Relaxed point defects in In2PAs (R3m)

Each is one defect in a periodic cell, named by the atoms that it adds and removes. Nearby atoms may have rearranged, and its site needn't be the most stable one. Unless it was free, the lattice is the bulk crystal's, which may come from another functional.

One P vacancy (As12In24P11, charge +3), relaxed in r2SCAN:
47
Lattice="-8.4935 2.4519 -6.9376 -2.1234 -8.5815 -6.9376 -10.6169 1.2259 6.9376" pbc="T T T"
In -10.604 -3.131 -10.314
As -4.325 -7.301 -7.884
As -14.895 -3.661 -7.865
As -6.342 -3.655 -7.865
As -8.49 -0.085 -7.881
As -10.615 -3.711 -7.814
In -16.985 -4.945 -6.976
In -12.801 -4.879 -6.957
In -10.663 -1.215 -6.95
In -8.43 -4.868 -6.945
In -14.868 -1.227 -6.934
P -16.942 -4.861 -4.418
P -12.718 -4.922 -4.407
P -8.469 -4.893 -4.403
P -4.282 -4.898 -4.419
P -10.622 -1.298 -4.406
P -6.383 -1.258 -4.42
P -19.054 -1.205 -4.42
P -14.863 -1.224 -4.393
P -12.802 2.481 -4.407
In -14.829 -6.123 -3.612
In -10.578 -6.107 -3.619
In -12.782 -2.499 -3.595
In -4.251 -2.453 -3.594
In -14.923 1.216 -3.594
In -6.382 -6.12 -3.538
In -8.488 -2.472 -3.54
In -16.958 -2.432 -3.54
In -11.116 0.935 -3.391
In -5.888 0.963 -3.375
As -10.572 -6.103 -0.953
As -4.27 -2.465 -0.959
As -12.728 -2.417 -0.961
As -14.826 1.22 -0.961
As -8.495 -2.488 -0.929
As -10.594 1.24 -0.896
As -6.399 1.243 -0.875
In -10.653 -3.656 -0.039
In -14.817 -3.627 -0.035
In -8.504 -0.066 -0.021
In -16.923 0.026 -0.036
In -12.732 0.004 0.024
In -4.26 -0.045 -0.013
P -8.494 0.03 2.528
P -12.742 -0.002 2.566
In -10.59 -1.196 3.328
In -10.638 1.221 6.337

One P vacancy (As12In24P11, charge -3), relaxed in r2SCAN:
47
Lattice="-8.4935 2.4519 -6.9376 -2.1234 -8.5815 -6.9376 -10.6169 1.2259 6.9376" pbc="T T T"
In -10.311 -5.945 -13.215
In -10.806 -4.056 -10.884
As -10.63 -3.7 -8.068
As -14.825 -3.685 -7.896
As -6.384 -3.685 -7.916
As -4.072 -7.46 -7.74
As -8.497 0.21 -7.74
In -4.288 -4.951 -6.967
In -12.683 -4.914 -6.951
In -8.541 -4.931 -7.045
In -10.573 -1.255 -6.984
In -6.432 -1.235 -6.97
In -16.94 -4.885 -6.912
P -8.526 -4.92 -4.463
P -12.761 -4.888 -4.376
P -4.31 -4.884 -4.409
P -6.386 -1.29 -4.412
P -14.87 -1.23 -4.389
P -10.624 -1.155 -4.405
P -12.681 2.412 -4.402
P -17.039 -4.956 -4.346
P -19.181 -1.24 -4.348
In -6.804 1.252 -3.947
In -6.405 -6.165 -3.636
In -10.632 -6.137 -3.587
In -17.029 -2.475 -3.626
In -8.542 -2.463 -3.638
In -4.29 -2.475 -3.565
In -12.699 -2.419 -3.574
In -14.814 1.243 -3.572
In -10.158 1.489 -3.598
In -14.881 -6.129 -3.484
As -6.396 1.227 -1.132
As -8.482 -2.414 -0.959
As -10.56 -6.1 -0.943
As -12.749 -2.46 -0.912
As -4.24 -2.447 -0.926
As -14.872 1.222 -0.912
As -10.653 1.207 -0.899
In -6.37 -3.675 -0.026
In -10.577 -3.649 0.023
In -8.474 0.054 -0.014
In -4.252 0.053 -0.045
In -12.752 -0.009 0.051
P -12.755 -0.01 2.615
P -8.487 -0.025 2.564
In -10.623 -1.24 3.454

One P vacancy (As12In24P11, charge +1), relaxed in r2SCAN:
47
Lattice="-8.4935 2.4519 -6.9376 -2.1234 -8.5815 -6.9376 -10.6169 1.2259 6.9376" pbc="T T T"
In -10.637 -3.268 -10.403
As -14.899 -3.677 -7.886
As -10.654 -3.729 -7.857
As -6.388 -3.684 -7.85
As -4.186 -7.412 -7.829
As -8.517 0.086 -7.83
In -12.805 -4.958 -6.964
In -17.038 -4.889 -6.979
In -10.606 -1.234 -7
In -8.504 -4.909 -6.924
In -8.666 2.358 -6.402
P -4.309 -4.883 -4.451
P -16.926 -4.892 -4.394
P -12.725 -4.885 -4.399
P -8.551 -4.936 -4.356
P -6.381 -1.293 -4.449
P -19.067 -1.184 -4.395
P -14.871 -1.229 -4.416
P -10.604 -1.2 -4.447
P -12.714 2.45 -4.443
In -10.414 1.344 -3.872
In -6.407 -6.153 -3.588
In -8.532 -2.471 -3.588
In -12.734 -2.416 -3.598
In -4.215 -2.437 -3.622
In -14.835 1.216 -3.597
In -14.791 -6.156 -3.55
In -10.681 -6.169 -3.48
In -16.982 -2.451 -3.54
In -6.014 0.995 -3.458
As -10.567 1.257 -1.133
As -8.512 -2.482 -0.951
As -12.728 -2.447 -0.961
As -4.246 -2.449 -0.983
As -14.857 1.235 -0.96
As -6.435 1.219 -0.916
As -10.806 -6.238 -0.765
In -14.853 -3.699 -0.084
In -17.008 0.026 -0.083
In -12.693 0.03 -0.126
In -4.249 0.016 -0.058
In -10.629 -3.728 -0.042
In -6.365 -3.673 -0.044
In -8.576 -0.03 -0.029
P -12.707 0.022 2.47
P -8.475 0.001 2.535
In -10.608 -1.155 3.387

One P vacancy (As12In24P11, charge -1), loosely relaxed in r2SCAN:
47
Lattice="-8.4935 2.4519 -6.9376 -2.1234 -8.5815 -6.9376 -10.6169 1.2259 6.9376" pbc="T T T"
In -10.43 -6.106 -12.954
In -10.784 -3.9 -10.792
As -10.625 -3.683 -8.037
As -14.854 -3.668 -7.897
As -6.398 -3.708 -7.903
As -8.469 0.22 -7.755
As -4.003 -7.472 -7.722
In -10.545 -1.217 -7.055
In -4.28 -4.953 -6.99
In -8.558 -4.942 -7.006
In -12.701 -4.844 -6.952
In -6.421 -1.254 -6.991
In -16.959 -4.881 -6.918
P -10.584 -1.197 -4.452
P -12.779 2.512 -4.478
P -16.944 -4.939 -4.356
P -12.729 -4.873 -4.376
P -8.575 -4.938 -4.401
P -4.305 -4.837 -4.432
P -6.342 -1.318 -4.433
P -19.164 -1.239 -4.355
P -14.868 -1.219 -4.406
In -6.537 1.205 -3.916
In -6.393 -6.072 -3.614
In -17.025 -2.476 -3.606
In -8.477 -2.474 -3.611
In -12.733 -2.412 -3.572
In -4.218 -2.437 -3.604
In -14.862 1.225 -3.573
In -10.719 1.247 -3.606
In -10.676 -6.168 -3.478
In -14.82 -6.139 -3.472
As -6.388 1.235 -1.141
As -8.495 -2.456 -0.955
As -4.224 -2.432 -0.961
As -10.556 1.273 -0.961
As -12.735 -2.448 -0.932
As -14.866 1.235 -0.933
As -10.695 -6.183 -0.767
In -4.206 0.077 -0.147
In -10.601 -3.679 0.022
In -6.347 -3.661 -0.043
In -12.727 0.014 -0.049
In -8.425 0.007 -0.043
P -12.697 0.03 2.527
P -8.489 -0.009 2.539
In -10.626 -1.23 3.432

One P vacancy (As12In24P11, charge +2, atomic moments summing to 0.4 μB), relaxed in r2SCAN:
47
Lattice="-8.4935 2.4519 -6.9376 -2.1234 -8.5815 -6.9376 -10.6169 1.2259 6.9376" pbc="T T T"
In -10.624 -3.25 -10.394
As -4.261 -7.344 -7.856
As -14.886 -3.663 -7.88
As -10.633 -3.728 -7.855
As -6.364 -3.672 -7.868
As -8.491 -0.012 -7.856
In -16.997 -4.905 -6.975
In -12.799 -4.91 -6.956
In -10.625 -1.235 -6.99
In -8.466 -4.886 -6.941
P -16.937 -4.877 -4.408
P -12.729 -4.902 -4.402
P -8.513 -4.917 -4.388
P -4.299 -4.881 -4.434
P -10.61 -1.278 -4.437
P -6.376 -1.282 -4.433
P -19.062 -1.195 -4.409
P -14.863 -1.225 -4.402
P -12.781 2.479 -4.437
In -14.816 -6.142 -3.572
In -10.636 -6.141 -3.562
In -6.395 -6.126 -3.568
In -12.76 -2.459 -3.587
In -8.498 -2.479 -3.566
In -16.97 -2.442 -3.55
In -4.224 -2.438 -3.591
In -10.821 1.105 -3.585
In -14.88 1.213 -3.583
In -6.005 1.007 -3.453
As -4.249 -2.453 -0.959
As -12.724 -2.437 -0.954
As -14.845 1.235 -0.951
As -10.592 1.24 -0.978
As -10.658 -6.15 -0.888
As -8.493 -2.476 -0.942
As -6.423 1.24 -0.913
In -14.839 -3.655 -0.054
In -16.959 0.012 -0.053
In -4.262 -0.003 -0.052
In -10.625 -3.681 -0.038
In -6.365 -3.673 -0.017
In -12.728 0.009 -0.042
In -8.529 -0.045 -0.017
In -0.049 -0.024 -0.002
P -12.724 0.01 2.524
P -8.485 0.01 2.536
In -10.603 -1.177 3.365

One P vacancy (As12In24P11, charge -2, atomic moments summing to 0.5 μB), relaxed in r2SCAN:
47
Lattice="-8.4935 2.4519 -6.9376 -2.1234 -8.5815 -6.9376 -10.6169 1.2259 6.9376" pbc="T T T"
In -10.528 -6.088 -12.712
In -10.67 -3.81 -10.809
As -10.625 -3.701 -8.051
As -14.861 -3.678 -7.897
As -6.393 -3.693 -7.887
As -4.012 -7.499 -7.708
As -8.503 0.274 -7.715
In -10.548 -1.241 -7.05
In -4.282 -4.975 -6.984
In -12.707 -4.903 -6.988
In -8.551 -4.939 -7.003
In -6.452 -1.222 -6.988
In -16.992 -4.87 -6.926
P -10.629 -1.27 -4.46
P -12.795 2.471 -4.464
P -16.913 -4.926 -4.354
P -12.724 -4.922 -4.399
P -8.549 -4.933 -4.4
P -4.289 -4.859 -4.422
P -6.353 -1.287 -4.426
P -19.096 -1.159 -4.352
P -14.86 -1.223 -4.405
In -6.499 1.246 -3.88
In -10.544 1.279 -3.819
In -6.382 -6.118 -3.621
In -17.004 -2.464 -3.593
In -12.739 -2.465 -3.581
In -8.492 -2.463 -3.622
In -4.24 -2.448 -3.612
In -14.878 1.234 -3.583
In -14.813 -6.158 -3.464
In -10.647 -6.149 -3.449
As -6.396 1.232 -1.121
As -10.583 1.251 -1.079
As -8.496 -2.447 -0.96
As -4.226 -2.438 -0.964
As -12.741 -2.468 -0.932
As -14.88 1.234 -0.933
As -10.764 -6.215 -0.736
In -12.715 0.016 -0.08
In -8.481 0.034 -0.055
In -4.227 0.069 -0.117
In -10.591 -3.7 0.014
In -6.352 -3.664 -0.046
P -12.713 0.019 2.514
P -8.503 0.021 2.533
In -10.618 -1.171 3.464

One P vacancy (As12In24P11, charge -4, atomic moments summing to 0.5 μB), relaxed in r2SCAN:
47
Lattice="-8.4935 2.4519 -6.9376 -2.1234 -8.5815 -6.9376 -10.6169 1.2259 6.9376" pbc="T T T"
In -10.516 -6.066 -13.224
In -10.642 -4.201 -10.808
As -10.616 -3.689 -8.006
As -14.833 -3.684 -7.889
As -6.366 -3.674 -7.886
As -4.132 -7.447 -7.799
As -8.517 0.152 -7.803
In -12.682 -4.93 -6.958
In -8.528 -4.923 -6.999
In -10.585 -1.263 -6.955
In -4.274 -4.965 -6.93
In -16.98 -4.866 -6.93
In -6.441 -1.214 -6.935
P -4.192 -4.952 -4.371
P -17.013 -4.927 -4.368
P -12.743 -4.923 -4.384
P -8.475 -4.891 -4.421
P -19.143 -1.235 -4.365
P -14.854 -1.22 -4.39
P -10.641 -1.189 -4.383
P -6.389 -1.151 -4.376
P -12.713 2.414 -4.379
In -6.845 1.467 -3.868
In -10.167 1.478 -3.754
In -6.344 -6.154 -3.633
In -10.592 -6.117 -3.558
In -17.003 -2.462 -3.618
In -12.71 -2.456 -3.577
In -4.329 -2.493 -3.618
In -8.504 -2.416 -3.635
In -14.848 1.256 -3.578
In -14.893 -6.132 -3.525
As -6.379 1.233 -1.069
As -8.486 -2.42 -0.954
As -10.637 1.214 -0.986
As -10.657 -6.153 -0.917
As -12.748 -2.468 -0.915
As -4.231 -2.441 -0.948
As -14.881 1.226 -0.915
In -10.581 -3.691 0.01
In -6.354 -3.666 -0.031
In -12.729 0.006 0.013
In -4.265 0.046 -0.013
In -8.487 0.063 -0.02
P -12.769 -0.014 2.58
P -8.51 0.003 2.555
In -10.633 -1.25 3.41

One As vacancy (As11In24P12, charge +3), relaxed in r2SCAN:
47
Lattice="-8.4935 2.4519 -6.9376 -2.1234 -8.5815 -6.9376 -10.6169 1.2259 6.9376" pbc="T T T"
P -10.598 -6.117 -11.262
In -10.667 -3.651 -10.504
As -4.248 -7.299 -7.889
As -10.617 -3.664 -7.874
As -6.374 -3.678 -7.884
As -14.889 -3.606 -7.91
As -8.441 -0.022 -7.885
In -12.758 -4.874 -7
In -8.494 -4.905 -6.997
In -10.611 -1.224 -6.954
In -4.279 -4.875 -6.897
In -6.36 -1.266 -6.894
In -14.807 -1.195 -6.884
In -16.599 -5.137 -6.775
In -8.874 2.238 -6.769
P -12.788 -4.875 -4.409
P -8.486 -4.901 -4.412
P -4.277 -4.898 -4.369
P -6.378 -1.256 -4.366
P -14.843 -1.215 -4.358
P -10.604 -1.197 -4.4
P -12.71 2.445 -4.406
P -17.001 -4.9 -4.328
P -19.116 -1.238 -4.327
In -10.64 -6.142 -4.116
In -14.857 -6.18 -3.579
In -6.383 -6.166 -3.619
In -4.261 -2.462 -3.56
In -16.95 -2.431 -3.577
In -12.696 -2.421 -3.613
In -8.528 -2.448 -3.616
In -14.817 1.249 -3.615
In -6.375 1.173 -3.57
In -10.62 1.226 -3.528
As -12.787 -2.467 -0.971
As -8.443 -2.513 -0.971
As -14.9 1.19 -0.973
As -4.225 -2.444 -0.935
As -10.612 1.229 -0.908
As -6.361 1.219 -0.941
In -8.476 -0.032 -0.065
In -12.74 0 -0.03
In -4.248 -0.003 -0.022
In -10.625 -3.231 0.163
P -8.492 -0.054 2.526
P -12.767 -0.018 2.53
In -10.653 -1.195 3.363

One As vacancy (As11In24P12, charge -3), relaxed in r2SCAN:
47
Lattice="-8.4935 2.4519 -6.9376 -2.1234 -8.5815 -6.9376 -10.6169 1.2259 6.9376" pbc="T T T"
P -10.584 -6.112 -11.197
In -10.57 -3.626 -10.483
As -15.096 -3.768 -7.859
As -6.426 -3.709 -7.939
As -4.007 -7.42 -7.83
As -10.677 -3.581 -7.837
As -8.431 0.237 -7.832
In -17.635 -4.873 -7.245
In -8.567 -4.943 -6.997
In -12.853 -4.845 -6.905
In -10.542 -1.103 -6.94
In -20.621 -4.556 -6.793
P -16.979 -4.924 -4.521
P -8.458 -4.881 -4.452
P -19.123 -1.215 -4.526
P -14.884 -1.238 -4.452
P -12.653 -4.929 -4.351
P -4.233 -4.902 -4.42
P -10.614 -1.201 -4.374
P -6.362 -1.214 -4.42
P -12.717 2.444 -4.374
In -17.038 -2.483 -3.662
In -14.841 -6.076 -3.569
In -6.367 -6.103 -3.568
In -12.777 -2.465 -3.592
In -8.47 -2.46 -3.566
In -4.23 -2.442 -3.608
In -14.891 1.202 -3.592
In -10.6 1.236 -3.514
In -6.301 1.24 -3.541
In -10.429 -6.015 -3.064
As -8.688 -2.605 -0.919
As -4.271 -2.465 -0.942
As -12.757 -2.424 -0.948
As -6.314 1.128 -0.894
As -14.846 1.197 -0.948
As -10.576 1.25 -0.874
In -10.913 -4.259 -0.318
In -14.889 -3.691 -0.084
In -6.459 -3.729 -0.086
In -17.011 -0.014 -0.083
In -8.498 -0.123 0.036
In -12.726 0.006 -0.002
In -4.1 0.004 -0.003
P -12.711 0.013 2.562
P -8.469 0.091 2.591
In -10.553 -1.241 3.365

One As vacancy (As11In24P12, charge +1), relaxed in r2SCAN:
47
Lattice="-8.4935 2.4519 -6.9376 -2.1234 -8.5815 -6.9376 -10.6169 1.2259 6.9376" pbc="T T T"
P -10.581 -6.07 -11.347
In -10.632 -3.656 -10.457
As -4.168 -7.331 -7.852
As -6.452 -3.675 -7.863
As -14.895 -3.618 -7.895
As -8.431 0.303 -7.861
As -10.62 -3.55 -7.826
In -8.574 -4.969 -7.003
In -12.734 -4.853 -6.973
In -6.486 -1.214 -6.947
In -10.545 -1.051 -6.929
In -16.658 -5.146 -6.786
P -12.79 -4.863 -4.383
P -8.501 -4.907 -4.402
P -4.258 -4.898 -4.41
P -19.151 -1.244 -4.418
P -14.876 -1.219 -4.361
P -10.607 -1.187 -4.378
P -6.41 -1.242 -4.381
P -12.718 2.451 -4.387
P -17.025 -4.893 -4.318
In -10.654 -6.141 -3.962
In -6.364 -6.138 -3.622
In -4.272 -2.454 -3.604
In -17.032 -2.407 -3.564
In -12.731 -2.402 -3.551
In -14.828 1.237 -3.573
In -6.425 1.2 -3.551
In -10.568 1.263 -3.597
In -14.876 -6.156 -3.537
In -8.523 -2.458 -3.539
As -4.256 -2.435 -0.951
As -8.657 -2.691 -0.895
As -12.698 -2.507 -0.929
As -14.876 1.119 -0.93
As -6.39 1.118 -0.909
As -10.583 1.264 -0.943
In -10.805 -4.194 -0.053
In -14.902 -3.621 -0.053
In -12.383 -6.903 -0.043
In -6.388 -3.625 0.025
In -8.563 -0.161 -0.045
In -12.671 -0.052 -0.02
In -4.184 0.005 -0.007
P -12.756 -0.001 2.535
P -8.497 -0.053 2.551
In -10.65 -1.24 3.374

One As vacancy (As11In24P12, charge -1), relaxed in r2SCAN:
47
Lattice="-8.4935 2.4519 -6.9376 -2.1234 -8.5815 -6.9376 -10.6169 1.2259 6.9376" pbc="T T T"
P -10.581 -6.053 -11.33
In -10.599 -3.643 -10.416
As -4.227 -7.305 -7.937
As -6.481 -3.698 -7.894
As -14.884 -3.783 -7.833
As -10.621 -3.552 -7.772
As -8.414 0.383 -7.799
In -17.394 -4.79 -7.467
In -14.893 -1.309 -6.978
In -8.58 -5.002 -6.944
In -10.516 -1.041 -6.919
In -12.688 -4.902 -6.814
P -17.084 -4.867 -4.679
P -8.453 -4.957 -4.36
P -4.215 -4.899 -4.413
P -14.852 -1.316 -4.41
P -10.588 -1.202 -4.36
P -6.392 -1.25 -4.41
P -12.724 2.431 -4.388
P -19.137 -1.174 -4.333
P -12.578 -5.006 -4.215
In -14.919 -6.05 -3.68
In -17.04 -2.502 -3.624
In -12.711 -2.492 -3.557
In -4.242 -2.44 -3.608
In -14.832 1.115 -3.572
In -6.351 1.232 -3.635
In -10.572 1.262 -3.583
In -6.293 -6.142 -3.545
In -8.493 -2.5 -3.539
In -10.378 -6.337 -3.286
As -6.375 1.117 -0.963
As -8.679 -2.727 -0.889
As -4.258 -2.467 -0.943
As -12.767 -2.396 -0.922
As -14.867 1.185 -0.943
As -10.547 1.26 -0.92
In -14.926 -3.617 -0.061
In -8.529 -0.192 -0.056
In -17.057 0.019 -0.07
In -12.394 -6.736 -0.021
In -10.951 -4.07 0.043
In -12.708 0.048 -0.013
In -4.192 -0.006 -0.012
P -8.44 -0.085 2.522
P -12.733 0.036 2.546
In -10.6 -1.17 3.432

One As vacancy (As11In24P12, charge +2, atomic moments summing to 0.4 μB), relaxed in r2SCAN:
47
Lattice="-8.4935 2.4519 -6.9376 -2.1234 -8.5815 -6.9376 -10.6169 1.2259 6.9376" pbc="T T T"
P -10.584 -6.113 -11.334
In -10.666 -3.691 -10.484
As -4.168 -7.353 -7.884
As -6.415 -3.705 -7.859
As -14.924 -3.633 -7.885
As -10.647 -3.631 -7.851
As -8.45 0.057 -7.883
In -12.775 -4.888 -6.971
In -8.555 -4.938 -6.975
In -4.294 -4.917 -6.938
In -6.401 -1.265 -6.935
In -14.828 -1.207 -6.899
In -10.594 -1.166 -6.946
In -16.819 -5.06 -6.838
P -12.788 -4.881 -4.388
P -8.504 -4.912 -4.382
P -4.269 -4.91 -4.386
P -14.863 -1.226 -4.36
P -10.605 -1.201 -4.395
P -6.383 -1.245 -4.384
P -12.713 2.448 -4.395
P -17.028 -4.907 -4.337
P -19.132 -1.262 -4.335
In -10.653 -6.152 -3.922
In -14.88 -6.16 -3.576
In -6.375 -6.149 -3.599
In -16.978 -2.451 -3.555
In -4.262 -2.463 -3.591
In -12.713 -2.422 -3.602
In -8.512 -2.449 -3.602
In -14.826 1.232 -3.599
In -10.591 1.241 -3.592
In -6.403 1.189 -3.546
As -12.805 -2.448 -0.965
As -14.897 1.172 -0.963
As -8.48 -2.523 -0.95
As -4.238 -2.448 -0.95
As -10.591 1.239 -0.945
As -6.342 1.179 -0.914
In -12.615 -7.291 -0.021
In -12.713 0.021 -0.021
In -8.492 -0.035 -0.034
In -4.181 -0.012 -0.008
In -10.665 -3.418 0.11
P -8.498 -0.053 2.549
P -12.756 -0.011 2.529
In -10.651 -1.227 3.364

One As vacancy (As11In24P12, charge -2, atomic moments summing to 0.5 μB), relaxed in r2SCAN:
47
Lattice="-8.4935 2.4519 -6.9376 -2.1234 -8.5815 -6.9376 -10.6169 1.2259 6.9376" pbc="T T T"
P -10.558 -6.076 -11.288
In -10.585 -3.635 -10.45
As -4.071 -7.382 -7.859
As -6.456 -3.716 -7.903
As -15.038 -3.784 -7.847
As -10.657 -3.567 -7.807
As -8.417 0.305 -7.811
In -17.573 -4.86 -7.311
In -8.585 -4.979 -6.97
In -12.797 -4.862 -6.881
In -10.53 -1.072 -6.937
P -17.017 -4.909 -4.56
P -8.458 -4.918 -4.404
P -4.227 -4.902 -4.409
P -14.873 -1.275 -4.434
P -19.123 -1.19 -4.408
P -10.599 -1.199 -4.373
P -6.375 -1.232 -4.415
P -12.715 2.437 -4.384
P -12.638 -4.948 -4.306
In -14.873 -6.067 -3.594
In -6.335 -6.126 -3.553
In -17.034 -2.499 -3.63
In -12.746 -2.467 -3.576
In -8.48 -2.478 -3.56
In -4.233 -2.44 -3.611
In -14.862 1.162 -3.587
In -6.322 1.234 -3.576
In -10.571 1.254 -3.568
In -10.443 -6.185 -3.228
As -14.855 1.183 -0.95
As -8.684 -2.666 -0.91
As -4.267 -2.468 -0.945
As -12.781 -2.391 -0.936
As -6.338 1.117 -0.921
As -10.552 1.263 -0.913
In -10.943 -4.109 -0.094
In -6.434 -3.753 -0.065
In -14.906 -3.668 -0.067
In -17.028 -0.007 -0.079
In -12.17 -6.869 0.029
In -8.515 -0.159 -0.019
In -12.711 0.042 -0.012
In -4.13 -0.002 -0.01
P -8.458 -0.005 2.544
P -12.719 0.029 2.552
In -10.58 -1.201 3.405

One As vacancy (As11In24P12, charge -4, atomic moments summing to 0.6 μB), relaxed in r2SCAN:
47
Lattice="-8.4935 2.4519 -6.9376 -2.1234 -8.5815 -6.9376 -10.6169 1.2259 6.9376" pbc="T T T"
P -10.612 -6.13 -11.273
In -10.562 -3.662 -10.5
As -15.023 -3.749 -7.865
As -6.353 -3.666 -7.901
As -4.088 -7.425 -7.839
As -10.64 -3.641 -7.848
As -8.477 0.168 -7.84
In -17.647 -4.641 -7.215
In -8.493 -4.902 -6.963
In -12.824 -4.866 -6.922
In -20.699 -4.601 -6.934
In -10.566 -1.165 -6.946
P -16.987 -4.906 -4.494
P -19.112 -1.226 -4.496
P -12.691 -4.941 -4.371
P -8.489 -4.9 -4.421
P -4.22 -4.906 -4.417
P -14.871 -1.231 -4.42
P -10.622 -1.222 -4.376
P -6.358 -1.202 -4.417
P -12.737 2.446 -4.378
In -14.876 -6.086 -3.571
In -6.367 -6.095 -3.568
In -17.029 -2.477 -3.622
In -12.773 -2.492 -3.552
In -8.461 -2.464 -3.565
In -4.228 -2.441 -3.605
In -14.912 1.217 -3.554
In -6.326 1.265 -3.558
In -10.607 1.231 -3.527
In -10.53 -6.074 -3.04
As -12.63 -2.515 -0.908
As -8.634 -2.548 -0.924
As -4.264 -2.464 -0.938
As -10.616 1.226 -0.883
As -6.346 1.188 -0.906
As -14.861 1.352 -0.909
In -10.715 -4.381 -0.284
In -14.822 -3.696 -0.084
In -6.438 -3.717 -0.073
In -16.981 0.048 -0.084
In -12.802 -0.036 -0.055
In -8.502 -0.086 0.02
In -4.163 0.01 -0.01
P -12.723 0.009 2.535
P -8.498 0.062 2.571
In -10.583 -1.261 3.365

One In vacancy (As12In23P12, charge -3), relaxed in r2SCAN:
47
Lattice="-8.4935 2.4519 -6.9376 -2.1234 -8.5815 -6.9376 -10.6169 1.2259 6.9376" pbc="T T T"
P -10.612 -6.127 -11.551
In -10.601 -3.795 -10.538
As -14.867 -3.704 -7.869
As -10.609 -3.63 -7.867
As -3.883 -7.614 -7.773
As -6.336 -3.659 -7.849
As -8.534 0.442 -7.774
In -4.248 -5.103 -7.037
In -8.487 -4.899 -6.972
In -17.106 -4.825 -6.993
In -10.491 -1.121 -7.026
In -6.542 -1.129 -7.036
In -12.716 -4.898 -6.92
P -16.986 -4.918 -4.397
P -12.737 -4.929 -4.363
P -8.486 -4.902 -4.391
P -4.219 -4.929 -4.43
P -19.119 -1.223 -4.399
P -14.865 -1.229 -4.391
P -10.618 -1.198 -4.418
P -6.377 -1.191 -4.43
P -12.714 2.437 -4.417
In -6.344 -6.138 -3.596
In -17.015 -2.471 -3.563
In -12.72 -2.462 -3.575
In -4.265 -2.463 -3.621
In -8.487 -2.428 -3.599
In -14.858 1.244 -3.575
In -10.504 1.289 -3.602
In -6.465 1.298 -3.6
In -14.89 -6.141 -3.436
In -10.591 -6.12 -3.421
As -4.246 -2.45 -0.952
As -12.741 -2.486 -0.921
As -8.518 -2.446 -0.933
As -14.893 1.242 -0.921
As -10.618 1.222 -0.924
As -6.325 1.21 -0.929
As -10.907 -6.301 -0.822
In -10.609 -3.824 -0.058
In -4.094 0.058 -0.087
In -6.371 -3.678 -0.033
In -12.77 -0.017 -0.015
In -8.473 0.013 0.017
P -12.739 -0.003 2.543
P -8.512 0.007 2.573
In -10.638 -1.25 3.502

One interstitial P atom (As12In24P13, charge +1), loosely relaxed in r2SCAN:
49
Lattice="-8.4935 2.4519 -6.9376 -2.1234 -8.5815 -6.9376 -10.6169 1.2259 6.9376" pbc="T T T"
P -10.615 -6.012 -11.263
In -10.608 -3.5 -10.461
As -4.26 -7.384 -7.885
As -14.858 -3.74 -7.888
As -6.379 -3.718 -7.902
As -8.57 0.113 -7.893
As -10.613 -3.696 -7.83
In -4.275 -4.96 -6.968
In -16.986 -4.928 -6.958
In -14.878 -1.309 -6.957
In -2.13 -8.488 -6.871
In -12.736 -4.927 -6.93
In -8.486 -4.933 -6.949
In -10.629 -1.335 -6.746
P -19.044 -1.26 -4.45
P -6.525 -1.136 -4.483
P -16.979 -4.914 -4.414
P -12.724 -4.881 -4.384
P -8.493 -4.902 -4.391
P -4.31 -4.947 -4.422
P -14.845 -1.237 -4.399
P -12.72 2.423 -4.387
P -10.634 -1.192 -4.248
In -4.531 -2.505 -3.754
In -6.408 -6.176 -3.585
In -14.847 -6.08 -3.582
In -10.617 -6.1 -3.571
In -16.954 -2.488 -3.599
In -8.519 -2.474 -3.556
In -14.8 1.188 -3.554
In -6.381 1.293 -3.591
In -12.763 -2.453 -3.53
In -10.579 1.294 -3.528
P -2.118 -2.348 -2.33
As -4.229 -2.453 -0.971
As -6.34 1.218 -0.965
As -10.606 -6.159 -0.943
As -12.749 -2.523 -0.904
As -8.455 -2.457 -0.93
As -14.864 1.193 -0.912
As -10.615 1.205 -0.887
In -10.578 -3.712 -0.062
In -17.039 -0.035 -0.116
In -8.449 0.007 -0.054
In -12.737 -0.078 -0.007
In -4.248 -0.018 0.002
P -8.351 0.052 2.507
P -12.74 0.029 2.648
In -10.367 -1.281 3.179

One interstitial P atom (As12In24P13, charge +3), loosely relaxed in r2SCAN:
49
Lattice="-8.4935 2.4519 -6.9376 -2.1234 -8.5815 -6.9376 -10.6169 1.2259 6.9376" pbc="T T T"
P -10.587 -6.11 -11.295
In -10.604 -3.691 -10.452
As -4.243 -7.647 -7.939
As -14.837 -3.808 -7.853
As -6.199 -3.575 -7.87
As -8.741 0.148 -7.939
As -10.504 -3.613 -7.828
In -4.307 -5.365 -6.857
In -21.121 -4.838 -6.872
In -12.625 -4.817 -6.871
In -10.781 -1.184 -6.927
In -6.791 -1.035 -6.854
In -16.961 -4.924 -6.82
In -8.465 -4.887 -6.794
P -14.888 -1.242 -4.501
P -10.671 -1.207 -4.381
P -12.751 2.395 -4.38
P -4.257 -4.997 -4.349
P -16.976 -4.917 -4.295
P -12.7 -4.89 -4.327
P -8.452 -4.878 -4.282
P -19.116 -1.209 -4.295
P -6.453 -1.182 -4.346
In -4.287 -2.474 -3.789
In -14.821 -6.134 -3.622
In -16.949 -2.43 -3.634
In -12.808 -2.418 -3.627
In -14.87 1.148 -3.631
In -10.596 1.237 -3.64
In -6.381 -6.217 -3.543
In -10.582 -6.11 -3.545
In -8.57 -2.415 -3.544
In -6.377 1.249 -3.51
As -4.376 -2.53 -1.088
As -10.361 1.371 -1.011
As -10.545 -6.091 -0.902
As -12.925 -2.363 -0.929
As -8.585 -2.367 -0.915
As -14.871 1.014 -0.932
As -6.255 1.29 -0.888
In -6.494 -3.754 -0.127
P -14.88 -1.239 -0.014
In -4.292 -0.17 0.01
In -12.357 0.214 0.024
In -10.611 -3.648 0.117
In -8.357 0.054 0.065
P -12.722 0.011 2.509
P -8.461 0.025 2.61
In -10.599 -1.186 3.316
